Relaxed point defects in CaNb2O4 (Pbcm)

Each is one defect in a periodic cell, named by the atoms that it adds and removes. Nearby atoms may have rearranged, and its site needn't be the most stable one. Unless it was free, the lattice is the bulk crystal's, which may come from another functional.

One Ca vacancy (Ca15Nb32O64, charge -2), loosely relaxed in r2SCAN:
111
Lattice="-10.1167 0 5.8442 10.1167 0 5.8442 0 11.8983 0" pbc="T T T"
O 0.038 4.337 0.026
O -2.502 1.645 1.457
Nb -0.798 2.922 1.459
O -2.462 4.259 1.458
Ca -0.951 5.99 1.459
O 2.487 7.593 1.459
Nb 0.816 8.93 1.461
O 2.502 10.168 1.459
O -5.028 1.615 2.947
O 5.098 1.62 2.947
Nb -3.32 2.973 2.92
Nb 1.735 2.955 2.906
O 0.038 4.337 2.891
O -5.095 7.566 2.947
O -0.026 7.562 2.936
O 5.027 7.564 2.946
Nb -1.734 8.906 2.919
Nb 3.318 8.919 2.913
O -0.059 10.201 2.918
O 0.021 1.699 2.968
Ca -0.864 11.869 4.209
Ca 4.049 11.854 4.333
O -7.526 1.692 4.369
O -2.455 1.689 4.377
O 2.591 1.692 4.391
Nb -5.868 3.017 4.381
Nb -0.811 3.035 4.382
Nb 4.249 3.018 4.379
O -7.554 4.3 4.387
O -2.506 4.313 4.38
O 2.563 4.301 4.373
Ca -4.105 5.908 4.38
Ca 0.968 5.901 4.372
Ca 6.011 5.909 4.38
O -2.597 7.631 4.39
O 2.471 7.627 4.388
O 7.519 7.631 4.374
Nb -4.249 8.972 4.38
Nb 0.804 8.953 4.377
Nb 5.868 8.972 4.381
O 2.492 10.233 4.389
O -2.545 10.255 4.373
O 7.572 10.254 4.392
Ca -6.067 11.854 4.43
O -5.019 1.62 5.813
O 0.035 1.629 5.81
O 5.089 1.615 5.812
Nb -3.319 2.976 5.841
Nb 1.733 2.98 5.839
Nb 6.796 2.974 5.839
O -5.089 7.564 5.816
O -0.038 7.564 5.818
O 5.022 7.567 5.816
Nb -6.798 8.92 5.849
Nb -1.734 8.932 5.839
Nb 3.322 8.921 5.844
Nb 8.384 8.906 5.845
O 10.059 10.201 5.846
Nb -8.382 2.956 5.856
O -5.022 4.334 5.866
O 0.036 4.343 5.875
O 5.092 4.331 5.87
O -5.089 10.279 5.872
O -0.035 10.28 5.855
O 5.017 10.282 5.865
Ca -4.088 0.046 7.302
Ca 0.922 0.044 7.303
Ca 6.014 0.039 7.302
O 2.551 1.645 7.302
O -7.537 1.689 7.303
O -2.496 1.655 7.302
Nb -5.874 2.933 7.303
Nb -0.809 2.936 7.303
Nb 4.248 2.927 7.302
O -7.525 4.266 7.303
O -2.467 4.268 7.302
O 2.596 4.266 7.302
Ca -6.024 5.994 7.303
Ca -0.962 5.998 7.303
Ca 4.098 5.991 7.303
O -2.559 7.603 7.303
O 2.497 7.593 7.304
O 7.541 7.58 7.304
Nb -4.249 8.88 7.304
Nb 0.807 8.882 7.303
Nb 5.862 8.88 7.305
O -2.594 10.213 7.304
O 2.46 10.213 7.304
O 7.519 10.2 7.304
O -5.021 4.334 8.738
O 0.037 4.343 8.73
O 5.092 4.331 8.735
O -5.09 10.279 8.735
O 5.017 10.284 8.743
O 0.035 1.629 8.795
Nb -3.319 2.976 8.764
Nb 1.733 2.98 8.765
O -0.038 7.564 8.789
Nb -1.734 8.932 8.769
Nb 3.322 8.922 8.764
O -0.035 10.28 8.752
O -2.455 1.689 10.226
Nb -0.811 3.036 10.223
O -2.506 4.313 10.224
Ca 0.968 5.901 10.234
O 2.471 7.628 10.22
Nb 0.804 8.953 10.229
O 2.492 10.233 10.218
Ca -0.865 11.869 10.399
O 0.021 1.7 11.637
O -0.024 7.563 11.671

One Nb vacancy (Ca16Nb31O64, charge +1), loosely relaxed in r2SCAN:
111
Lattice="-10.1167 0 5.8442 10.1167 0 5.8442 0 11.8983 0" pbc="T T T"
O -2.493 1.662 1.459
Nb -0.799 2.928 1.46
O -2.438 4.282 1.46
Ca -0.842 6.047 1.459
O -2.457 7.658 1.46
O -2.527 10.186 1.461
Ca 0.937 11.727 1.458
Nb 3.368 8.919 2.848
O -5.014 1.624 2.943
O 0.031 1.611 2.945
Nb 1.736 2.945 2.916
Nb -3.314 2.991 2.915
O 0.054 4.318 2.891
O 5.096 1.607 2.957
O 5.033 7.589 2.955
Nb -1.713 8.936 3.003
O -0.131 10.29 3.039
O -0.125 7.609 3.076
O 2.405 7.69 4.31
O 2.455 10.221 4.309
Ca -0.985 0 4.424
O -7.523 1.683 4.366
O -2.473 1.702 4.376
O 2.593 1.683 4.396
Nb -5.866 3.015 4.379
Nb -0.804 3.022 4.378
Nb 4.251 3.014 4.384
O -7.554 4.294 4.391
O -2.492 4.307 4.388
O 2.563 4.294 4.371
Ca -4.093 5.887 4.375
Ca 0.956 5.898 4.364
Ca 6.024 5.887 4.389
O -2.61 7.665 4.391
O 7.506 7.667 4.373
Nb -4.265 8.969 4.37
Nb 0.721 8.984 4.392
Nb 5.851 8.97 4.394
O -2.58 10.237 4.401
O 7.537 10.235 4.364
Ca -6.044 11.867 4.383
Ca 4.071 11.866 4.382
O -7.662 10.222 4.454
O -5.02 1.607 5.805
O 0.04 1.625 5.822
O 5.103 1.624 5.82
Nb -8.381 2.945 5.846
Nb -3.323 2.972 5.842
Nb 1.739 2.981 5.841
Nb 6.803 2.991 5.847
O -5.081 7.587 5.809
O -0.037 7.599 5.835
O 5.018 7.582 5.823
Nb 3.304 8.927 5.817
Nb 8.402 8.936 5.764
O -10.063 4.319 5.873
O -5.024 4.316 5.87
O 0.038 4.334 5.868
O 5.094 4.335 5.869
Nb -6.748 8.92 5.914
Nb -1.748 8.925 5.866
O -5.083 10.256 5.86
O -0.041 10.255 5.889
O 5.013 10.269 5.876
Ca -4.109 0.06 7.303
Ca 0.984 0.068 7.304
Ca 6.046 0.058 7.303
O -7.575 1.607 7.303
O -2.493 1.642 7.304
O 2.569 1.655 7.303
Nb -5.874 2.903 7.304
Nb -0.808 2.933 7.304
Nb 4.256 2.934 7.303
O -7.523 4.23 7.303
O -2.469 4.258 7.303
O 2.596 4.264 7.303
Ca -5.995 5.942 7.304
Ca -0.96 5.968 7.304
Ca 4.095 5.98 7.304
O -7.464 7.617 7.303
O -2.567 7.585 7.303
O 2.503 7.609 7.304
Nb -4.231 8.878 7.304
Nb 0.819 8.882 7.304
Nb 5.891 8.885 7.304
O -7.479 10.211 7.302
O -2.599 10.221 7.303
O 2.471 10.207 7.304
O -5.024 4.316 8.738
O 0.038 4.334 8.738
O 5.094 4.335 8.738
Nb -1.75 8.925 8.741
O -5.084 10.254 8.749
O -0.041 10.254 8.72
O 5.014 10.268 8.733
O 0.04 1.625 8.786
Nb -3.323 2.972 8.764
Nb 1.739 2.981 8.765
O -0.038 7.601 8.772
O 5.018 7.582 8.785
Nb 3.304 8.927 8.79
Ca -0.987 -0.001 10.184
O -2.472 1.703 10.23
Nb -0.804 3.023 10.229
O -2.493 4.308 10.219
Ca 0.956 5.9 10.243
Nb 0.723 8.984 10.217
O 2.406 7.69 10.297
O -0.126 7.609 11.53
O -0.131 10.289 11.571
O 0.031 1.612 11.661

One Nb vacancy (Ca16Nb31O64, charge -1, atomic moments summing to 1.7 μB), loosely relaxed in r2SCAN:
111
Lattice="-10.1167 0 5.8442 10.1167 0 5.8442 0 11.8983 0" pbc="T T T"
O -2.5 1.664 1.459
Nb -0.801 2.93 1.46
O -2.441 4.281 1.46
Ca -0.834 6.089 1.459
O -2.509 7.622 1.459
Ca 0.936 11.65 1.459
O -5.018 1.628 2.943
O 0.027 1.619 2.946
Nb 1.733 2.945 2.914
Nb -3.317 2.992 2.916
O 0.051 4.315 2.892
O -5.095 7.571 2.944
Nb 3.322 8.923 2.873
O 5.095 1.612 2.952
O 5.031 7.576 2.954
Nb -1.702 8.933 2.954
O -0.115 10.302 3.026
O -0.109 7.587 3.066
O -7.523 1.683 4.366
O -2.474 1.701 4.377
O 2.594 1.683 4.395
Nb -5.867 3.016 4.381
Nb -0.807 3.02 4.379
Nb 4.249 3.016 4.382
O -7.56 4.292 4.391
O -2.498 4.306 4.389
O 2.557 4.291 4.371
Ca -4.093 5.911 4.378
Ca 0.95 5.926 4.362
Ca 6.023 5.911 4.384
O -2.605 7.653 4.384
O 2.439 7.659 4.355
O 7.511 7.653 4.379
Nb -4.256 8.969 4.374
Nb 0.765 8.978 4.363
Nb 5.859 8.969 4.389
O -7.64 10.247 4.413
O -2.575 10.245 4.393
O 2.479 10.247 4.354
O 7.541 10.245 4.37
Ca -6.037 11.847 4.393
Ca 4.081 11.847 4.372
Ca -0.98 11.869 4.415
O -5.022 1.612 5.81
O 0.037 1.626 5.823
O 5.099 1.628 5.82
Nb -8.384 2.945 5.848
Nb -3.326 2.974 5.844
Nb 1.735 2.98 5.841
Nb 6.799 2.992 5.847
O -5.085 7.576 5.809
O -0.034 7.583 5.832
O 5.022 7.57 5.82
Nb 3.316 8.928 5.828
Nb 8.413 8.933 5.809
O -10.066 4.315 5.87
O -5.027 4.319 5.869
O 0.035 4.331 5.868
O 5.09 4.337 5.867
Nb -6.791 8.923 5.895
Nb -1.742 8.924 5.853
O -5.08 10.267 5.859
O -0.038 10.27 5.884
O 5.02 10.282 5.873
Ca -4.115 0.036 7.303
Ca 0.972 0.043 7.303
Ca 6.034 0.043 7.304
O -7.577 1.614 7.303
O -2.499 1.643 7.303
O 2.562 1.655 7.303
Nb -5.877 2.911 7.304
Nb -0.811 2.934 7.304
Nb 4.252 2.937 7.304
O -7.527 4.235 7.303
O -2.469 4.262 7.303
O 2.594 4.266 7.303
Ca -6.01 5.982 7.303
Ca -0.953 5.993 7.303
Ca 4.096 6 7.304
O -7.494 7.621 7.303
O -2.564 7.584 7.303
O 2.502 7.603 7.305
Nb -4.24 8.877 7.304
Nb 0.814 8.883 7.304
Nb 5.884 8.884 7.304
O -7.472 10.232 7.303
O -2.595 10.219 7.304
O 2.471 10.213 7.305
O 7.551 10.21 7.304
O -5.028 4.319 8.738
O 0.035 4.332 8.739
O 5.091 4.337 8.74
O -5.081 10.267 8.748
O -0.038 10.271 8.723
O 5.02 10.282 8.735
O 0.037 1.626 8.784
Nb -3.326 2.974 8.763
Nb 1.735 2.98 8.765
O -0.034 7.582 8.774
Nb -1.743 8.924 8.754
Nb 3.314 8.928 8.783
O -2.474 1.702 10.229
Nb -0.807 3.02 10.228
O -2.498 4.306 10.219
Ca 0.95 5.926 10.244
Nb 0.762 8.978 10.243
Ca -0.981 11.87 10.193
O 2.437 7.66 10.256
O -0.109 7.59 11.541
O -0.115 10.299 11.581
O 0.027 1.619 11.66

One Nb vacancy (Ca16Nb31O64, charge -3), loosely relaxed in r2SCAN:
111
Lattice="-10.1167 0 5.8442 10.1167 0 5.8442 0 11.8983 0" pbc="T T T"
O -2.504 1.667 1.459
Nb -0.802 2.935 1.459
O -2.445 4.279 1.459
Ca -0.819 6.138 1.459
Ca 0.929 11.574 1.46
O -5.019 1.631 2.942
O 0.023 1.629 2.947
O 5.094 1.617 2.949
Nb 1.729 2.945 2.914
Nb -3.318 2.993 2.918
O 0.05 4.313 2.895
O -5.092 7.561 2.946
Nb -1.694 8.93 2.917
Nb 3.291 8.924 2.886
O 5.031 7.554 2.954
O -0.101 10.315 3.019
O -0.091 7.565 3.059
Nb 0.797 8.974 4.348
O -7.522 1.683 4.367
O -2.473 1.701 4.377
O 2.595 1.683 4.395
Nb -5.869 3.015 4.381
Nb -0.808 3.02 4.379
Nb 4.248 3.015 4.382
O -7.563 4.289 4.391
O -2.5 4.306 4.389
O 2.553 4.289 4.371
Ca -4.094 5.931 4.381
Ca 6.022 5.931 4.382
Ca 0.947 5.955 4.361
O -2.605 7.635 4.385
O 2.468 7.637 4.387
O 7.513 7.633 4.376
Nb -4.249 8.968 4.381
Nb 5.868 8.968 4.382
O -2.578 10.26 4.394
O 2.497 10.263 4.389
O 7.538 10.263 4.367
Ca -6.03 11.826 4.402
Ca -0.976 11.842 4.41
Ca 4.089 11.826 4.362
O -5.023 1.617 5.814
O 0.036 1.63 5.823
O 5.097 1.631 5.82
Nb -8.387 2.946 5.849
Nb -3.328 2.975 5.842
Nb 1.734 2.98 5.842
Nb 6.798 2.993 5.845
O -5.086 7.554 5.807
O -0.033 7.563 5.835
O 5.025 7.561 5.818
Nb -1.735 8.923 5.842
Nb 3.321 8.928 5.838
Nb 8.421 8.931 5.845
O -10.067 4.313 5.868
O -5.03 4.319 5.869
O 0.034 4.329 5.867
O 5.088 4.336 5.867
Nb -6.826 8.924 5.882
O -5.076 10.283 5.859
O -0.039 10.291 5.889
O 5.025 10.293 5.872
Ca -4.115 0.015 7.303
Ca 0.964 0.024 7.303
Ca 6.026 0.028 7.303
O -7.577 1.622 7.303
O -2.503 1.647 7.303
O 2.56 1.656 7.303
Nb -5.878 2.917 7.304
Nb -0.811 2.937 7.304
Nb 4.25 2.939 7.304
O -7.53 4.237 7.303
O -2.471 4.263 7.304
O 2.594 4.269 7.303
Ca -6.03 6.017 7.303
Ca -0.954 6.014 7.304
Ca 4.097 6.02 7.304
O -7.532 7.62 7.304
O -2.565 7.584 7.303
O 2.498 7.595 7.305
O 7.566 7.593 7.304
Nb -4.255 8.874 7.304
Nb 0.809 8.884 7.304
Nb 5.883 8.882 7.305
O -7.474 10.244 7.304
O -2.598 10.215 7.303
O 2.47 10.22 7.306
O 7.523 10.228 7.304
O -5.03 4.319 8.738
O 0.034 4.329 8.74
O 5.089 4.336 8.74
O -5.075 10.284 8.748
O -0.039 10.294 8.719
O 5.024 10.293 8.737
O 0.036 1.631 8.783
Nb -3.328 2.976 8.765
Nb 1.734 2.98 8.764
O -0.033 7.56 8.772
Nb -1.736 8.923 8.766
Nb 3.32 8.928 8.775
O -2.474 1.701 10.229
Nb -0.808 3.02 10.228
O -2.5 4.306 10.218
Ca 0.946 5.955 10.245
O 2.466 7.637 10.224
O 2.495 10.264 10.223
Ca -0.976 11.843 10.198
Nb 0.793 8.974 10.259
O -0.092 7.568 11.547
O -0.103 10.312 11.59
O 0.023 1.628 11.659

One Nb vacancy (Ca16Nb31O64, charge -5), loosely relaxed in r2SCAN:
111
Lattice="-10.1167 0 5.8442 10.1167 0 5.8442 0 11.8983 0" pbc="T T T"
O -2.507 1.664 1.459
Nb -0.803 2.937 1.459
O -2.449 4.277 1.458
Ca -0.811 6.166 1.46
Ca 0.933 11.549 1.459
O -5.02 1.629 2.943
O 0.022 1.636 2.947
O 5.095 1.618 2.945
Nb 1.73 2.946 2.914
Nb -3.32 2.992 2.918
O 0.051 4.307 2.897
O 5.041 7.529 2.949
O -5.095 7.551 2.947
Nb -1.696 8.928 2.9
Nb 3.269 8.927 2.885
O -0.112 10.366 3.019
O -0.087 7.514 3.065
Ca 0.946 5.976 4.349
Nb 0.807 8.979 4.33
Ca 4.095 11.805 4.345
O -7.521 1.681 4.366
O -2.474 1.701 4.378
O 2.595 1.68 4.394
Nb -5.867 3.013 4.383
Nb -0.809 3.019 4.379
Nb 4.249 3.011 4.381
O -7.562 4.288 4.391
O -2.501 4.306 4.389
O 2.555 4.287 4.371
Ca -4.096 5.945 4.386
Ca 6.021 5.944 4.378
O -2.599 7.616 4.4
O 2.474 7.63 4.4
O 7.518 7.615 4.367
Nb -4.245 8.963 4.391
Nb 5.872 8.962 4.374
O -2.588 10.277 4.412
O 2.499 10.278 4.401
O 7.53 10.276 4.354
Ca -6.022 11.806 4.42
Ca -0.98 11.825 4.414
O -5.021 1.617 5.816
O 0.037 1.634 5.825
O 5.095 1.627 5.82
Nb -8.388 2.946 5.847
Nb -3.328 2.976 5.843
Nb 1.734 2.98 5.841
Nb 6.795 2.99 5.846
O -5.075 7.526 5.816
O -0.033 7.552 5.838
O 5.022 7.55 5.817
Nb -1.73 8.923 5.837
Nb 3.318 8.93 5.834
O -10.067 4.307 5.865
O -5.029 4.317 5.867
O 0.035 4.328 5.866
O 5.087 4.335 5.866
Nb -6.846 8.927 5.877
Nb 8.422 8.927 5.865
O -5.058 10.299 5.864
O -0.044 10.311 5.896
O 5.027 10.299 5.869
Ca 0.956 0.01 7.303
Ca 6.02 0.013 7.303
O -7.575 1.63 7.302
O -2.501 1.646 7.303
O 2.557 1.655 7.302
Nb -5.876 2.92 7.303
Nb -0.811 2.94 7.303
Nb 4.251 2.939 7.304
O -7.53 4.234 7.302
O -2.472 4.266 7.304
O 2.595 4.271 7.302
Ca -6.041 6.042 7.304
Ca -0.953 6.03 7.304
Ca 4.096 6.036 7.304
O -7.565 7.572 7.305
O -2.557 7.583 7.304
O 2.494 7.59 7.305
O 7.537 7.575 7.303
Nb -4.257 8.868 7.305
Nb 0.803 8.888 7.305
Nb 5.884 8.879 7.304
O -2.595 10.211 7.306
O 2.468 10.227 7.305
O 7.509 10.236 7.303
O -7.431 10.319 7.303
Ca -4.108 11.894 7.303
O -5.03 4.315 8.741
O 0.034 4.328 8.742
O 5.087 4.338 8.74
O -5.06 10.295 8.745
O -0.043 10.314 8.711
O 5.027 10.301 8.739
O 0.037 1.635 8.781
Nb -3.328 2.975 8.764
Nb 1.734 2.981 8.765
O -0.032 7.548 8.771
Nb -1.73 8.922 8.774
Nb 3.319 8.93 8.774
O -2.476 1.7 10.229
Nb -0.81 3.019 10.228
O -2.503 4.305 10.218
O 2.475 7.629 10.207
O 2.5 10.278 10.206
Ca -0.979 11.826 10.195
Ca 0.946 5.976 10.257
Nb 0.809 8.977 10.278
O -0.087 7.516 11.545
O -0.112 10.365 11.587
O 0.022 1.636 11.658

One Nb vacancy (Ca16Nb31O64, charge -2, atomic moments summing to 0.8 μB), loosely relaxed in r2SCAN:
111
Lattice="-10.1167 0 5.8442 10.1167 0 5.8442 0 11.8983 0" pbc="T T T"
O -2.503 1.665 1.46
Nb -0.801 2.931 1.46
O -2.443 4.279 1.459
Ca -0.826 6.107 1.462
O -2.526 7.609 1.461
Ca 0.926 11.625 1.463
O -5.018 1.63 2.942
O 0.024 1.624 2.948
Nb 1.73 2.945 2.915
Nb -3.318 2.993 2.918
O 0.051 4.312 2.894
O -5.091 7.566 2.944
Nb -1.698 8.931 2.936
Nb 3.306 8.923 2.867
O 5.095 1.614 2.951
O 5.032 7.564 2.952
O -0.116 10.329 3.028
O -0.111 7.554 3.073
O -7.522 1.683 4.367
O -2.474 1.702 4.378
O 2.595 1.682 4.395
Nb -5.868 3.016 4.381
Nb -0.808 3.02 4.379
Nb 4.249 3.015 4.382
O -7.562 4.291 4.392
O -2.498 4.307 4.389
O 2.556 4.29 4.371
Ca -4.093 5.923 4.381
Ca 0.946 5.938 4.362
Ca 6.024 5.922 4.381
O -2.601 7.648 4.386
O 7.516 7.646 4.376
O 2.447 7.651 4.367
Nb -4.253 8.968 4.378
Nb 0.775 8.977 4.352
Nb 5.864 8.968 4.385
O -2.573 10.248 4.395
O 7.544 10.249 4.369
O 2.483 10.253 4.367
Ca -6.032 11.836 4.396
Ca 4.083 11.835 4.366
Ca -0.98 11.858 4.42
O -5.022 1.615 5.812
O 0.037 1.628 5.824
O 5.098 1.629 5.82
Nb -8.386 2.945 5.848
Nb -3.327 2.976 5.842
Nb 1.735 2.98 5.842
Nb 6.799 2.992 5.845
O -5.086 7.564 5.809
O -0.034 7.576 5.833
O 5.024 7.566 5.817
Nb 3.316 8.927 5.83
Nb 8.422 8.931 5.826
O -10.067 4.312 5.87
O -5.028 4.32 5.868
O 0.035 4.33 5.868
O 5.09 4.337 5.867
Nb -6.814 8.923 5.891
Nb -1.739 8.923 5.85
O -5.079 10.277 5.86
O -0.038 10.278 5.886
O 5.023 10.286 5.871
Ca -4.115 0.026 7.303
Ca 0.97 0.033 7.304
Ca 6.032 0.035 7.303
O -7.575 1.62 7.303
O -2.501 1.646 7.303
O 2.561 1.656 7.304
Nb -5.876 2.915 7.304
Nb -0.81 2.936 7.304
Nb 4.252 2.938 7.304
O -7.529 4.234 7.304
O -2.47 4.263 7.304
O 2.595 4.267 7.303
Ca -6.021 5.997 7.303
Ca -0.953 6.003 7.304
Ca 4.098 6.009 7.304
O -7.518 7.612 7.308
O -2.562 7.584 7.303
O 2.501 7.597 7.301
Nb -4.244 8.876 7.303
Nb 0.814 8.883 7.303
Nb 5.885 8.882 7.303
O -7.482 10.243 7.308
O -2.595 10.219 7.303
O 2.473 10.217 7.302
O 7.54 10.217 7.306
O -5.028 4.319 8.739
O 0.034 4.33 8.74
O 5.09 4.337 8.741
O -5.078 10.277 8.746
O -0.037 10.283 8.72
O 5.025 10.287 8.735
O 0.037 1.629 8.784
Nb -3.327 2.975 8.765
Nb 1.734 2.98 8.766
O -0.032 7.571 8.773
Nb -1.738 8.924 8.758
Nb 3.318 8.927 8.775
O -2.473 1.7 10.229
Nb -0.808 3.02 10.228
O -2.499 4.307 10.219
Ca 0.946 5.94 10.246
O 2.453 7.648 10.237
O 2.488 10.255 10.237
Ca -0.976 11.856 10.193
Nb 0.779 8.977 10.254
O -0.105 7.569 11.547
O -0.114 10.315 11.59
O 0.025 1.623 11.66

One Nb vacancy (Ca16Nb31O64, charge -4, atomic moments summing to 0.9 μB), loosely relaxed in r2SCAN:
111
Lattice="-10.1167 0 5.8442 10.1167 0 5.8442 0 11.8983 0" pbc="T T T"
O -2.506 1.665 1.459
Nb -0.803 2.936 1.459
O -2.448 4.277 1.459
Ca -0.813 6.155 1.459
Ca 0.93 11.559 1.46
O -5.021 1.63 2.942
O 0.022 1.633 2.947
O 5.094 1.618 2.947
Nb 1.728 2.947 2.916
Nb -3.32 2.991 2.917
O 0.049 4.31 2.896
O -5.094 7.556 2.947
Nb -1.693 8.928 2.902
Nb 3.28 8.926 2.888
O 5.037 7.542 2.952
O -0.104 10.343 3.019
O -0.087 7.536 3.062
Nb 0.805 8.976 4.34
O -7.522 1.681 4.366
O -2.474 1.702 4.378
O 2.595 1.681 4.394
Nb -5.869 3.013 4.381
Nb -0.808 3.02 4.379
Nb 4.248 3.013 4.381
O -7.563 4.289 4.391
O -2.502 4.304 4.389
O 2.554 4.289 4.371
Ca -4.095 5.939 4.383
Ca 6.022 5.939 4.38
Ca 0.945 5.968 4.355
O -2.601 7.625 4.39
O 2.473 7.633 4.395
O 7.516 7.623 4.372
Nb -4.245 8.966 4.384
Nb 5.872 8.966 4.379
O -2.581 10.267 4.401
O 2.5 10.271 4.397
O 7.535 10.27 4.362
Ca -6.026 11.814 4.411
Ca -0.976 11.832 4.411
Ca 4.093 11.814 4.353
O -5.023 1.617 5.815
O 0.036 1.633 5.824
O 5.096 1.63 5.82
Nb -8.389 2.947 5.846
Nb -3.329 2.975 5.844
Nb 1.733 2.981 5.84
Nb 6.796 2.991 5.845
O -5.08 7.542 5.811
O -0.033 7.557 5.836
O 5.023 7.556 5.817
Nb -1.733 8.922 5.838
Nb 3.32 8.929 5.837
O -10.068 4.31 5.867
O -5.03 4.317 5.867
O 0.034 4.328 5.867
O 5.088 4.334 5.866
Nb -6.835 8.926 5.88
Nb 8.421 8.929 5.861
O -5.066 10.29 5.861
O -0.042 10.301 5.893
O 5.026 10.296 5.871
Ca -4.113 0.004 7.303
Ca 0.959 0.016 7.303
Ca 6.022 0.019 7.303
O -7.576 1.63 7.303
O -2.503 1.646 7.303
O 2.557 1.657 7.303
Nb -5.877 2.919 7.303
Nb -0.811 2.938 7.304
Nb 4.25 2.939 7.303
O -7.531 4.236 7.303
O -2.471 4.265 7.303
O 2.594 4.269 7.303
Ca -6.036 6.031 7.303
Ca -0.952 6.023 7.304
Ca 4.097 6.028 7.304
O -7.546 7.599 7.304
O -2.561 7.583 7.303
O 2.497 7.592 7.305
O 7.549 7.582 7.304
Nb -4.255 8.871 7.304
Nb 0.807 8.885 7.304
Nb 5.884 8.88 7.304
O -2.596 10.213 7.304
O 2.47 10.224 7.306
O 7.512 10.233 7.305
O -7.453 10.281 7.304
O -5.03 4.317 8.741
O 0.034 4.328 8.74
O 5.088 4.335 8.741
O -5.066 10.289 8.746
O -0.041 10.304 8.715
O 5.025 10.296 8.738
O 0.036 1.633 8.782
Nb -3.329 2.975 8.763
Nb 1.732 2.981 8.766
O -0.033 7.555 8.771
Nb -1.733 8.923 8.771
Nb 3.319 8.929 8.775
O -2.474 1.702 10.228
Nb -0.808 3.02 10.228
O -2.503 4.304 10.218
O 2.471 7.633 10.216
O 2.499 10.27 10.215
Ca -0.976 11.832 10.198
Ca 0.944 5.967 10.251
Nb 0.801 8.976 10.267
O -0.088 7.539 11.545
O -0.104 10.34 11.589
O 0.022 1.633 11.659

One O vacancy (Ca16Nb32O63, charge -2), loosely relaxed in r2SCAN:
111
Lattice="-10.1167 0 5.8442 10.1167 0 5.8442 0 11.8983 0" pbc="T T T"
O 0.037 4.315 0.03
O -0.021 10.277 0.017
Nb 0.881 8.785 1.399
O 2.463 10.193 1.43
O -2.499 1.649 1.464
Nb -0.805 2.925 1.464
O -2.463 4.257 1.463
Ca -0.958 5.999 1.451
Ca 0.961 11.886 1.46
O 0.036 1.619 2.949
O 5.095 1.635 2.945
Nb -3.321 2.976 2.928
Nb 1.736 2.97 2.924
O 0.036 4.32 2.898
O -0.011 7.528 2.927
Nb -1.711 8.915 2.908
O -0.017 10.287 2.905
O -5.021 1.623 2.953
O 4.993 7.567 2.978
Nb 3.311 8.982 2.954
O -7.52 1.687 4.385
O -2.465 1.688 4.387
O 2.598 1.692 4.385
Nb -5.865 3.018 4.389
Nb -0.808 3.017 4.386
Nb 4.253 3.021 4.385
O -7.555 4.293 4.388
O -2.498 4.303 4.386
O 2.562 4.299 4.385
Ca -4.11 5.923 4.396
Ca 0.975 5.934 4.371
Ca 6.013 5.931 4.375
O -2.594 7.628 4.373
O 2.484 7.638 4.405
O 7.521 7.63 4.377
Nb -4.26 8.967 4.38
Nb 0.834 8.974 4.372
Nb 5.869 8.978 4.388
O -2.556 10.243 4.377
O 2.465 10.31 4.447
O 7.565 10.256 4.383
Ca -6.026 11.824 4.41
Ca -0.954 11.831 4.377
Ca 4.104 11.836 4.379
O -5.024 1.631 5.825
O 0.036 1.624 5.818
O 5.097 1.626 5.821
Nb -8.381 2.968 5.849
Nb -3.323 2.98 5.848
Nb 1.737 2.976 5.847
Nb 6.797 2.976 5.845
O -5.128 7.543 5.794
O -0.04 7.556 5.805
O 5.029 7.574 5.827
Nb -6.858 8.886 5.805
Nb -1.747 8.913 5.834
Nb 8.396 8.917 5.839
O -5.029 4.336 5.878
O 0.038 4.326 5.87
O 5.096 4.328 5.873
Nb 3.323 8.941 5.855
O -5.077 10.296 5.883
O -0.052 10.283 5.869
O 5.037 10.296 5.886
Ca -4.088 0.022 7.305
Ca 0.958 0.028 7.299
Ca 6.024 0.031 7.313
O -7.555 1.645 7.309
O -2.498 1.655 7.308
O 2.562 1.651 7.306
Nb -5.867 2.945 7.309
Nb -0.806 2.933 7.308
Nb 4.253 2.933 7.309
O -7.535 4.268 7.309
O -2.463 4.263 7.308
O 2.595 4.26 7.309
Ca -0.966 6.006 7.298
Ca 4.089 6.012 7.302
Ca -6.117 6.074 7.329
O -2.589 7.584 7.299
O 2.485 7.59 7.291
O 7.556 7.588 7.298
Nb -4.308 8.875 7.315
Nb 0.794 8.88 7.292
Nb 5.878 8.885 7.308
O -2.607 10.194 7.295
O 2.457 10.225 7.307
O 7.541 10.217 7.307
O -5.028 4.337 8.741
O 0.038 4.323 8.744
O 5.094 4.329 8.744
Nb 3.317 8.93 8.748
O -5.043 10.327 8.741
O -0.059 10.295 8.715
O 5.031 10.291 8.741
O 0.037 1.623 8.792
Nb -3.322 2.981 8.769
Nb 1.738 2.973 8.769
O -0.053 7.547 8.768
O 5.025 7.566 8.78
Nb -1.751 8.917 8.754
O 2.449 7.612 10.149
O -2.465 1.689 10.226
Nb -0.807 3.015 10.229
O -2.497 4.302 10.231
Ca 0.97 5.922 10.245
Nb 0.797 8.962 10.19
O 2.476 10.27 10.188
Ca -0.951 11.835 10.228
O -0.059 7.522 11.608
O 0.036 1.617 11.665
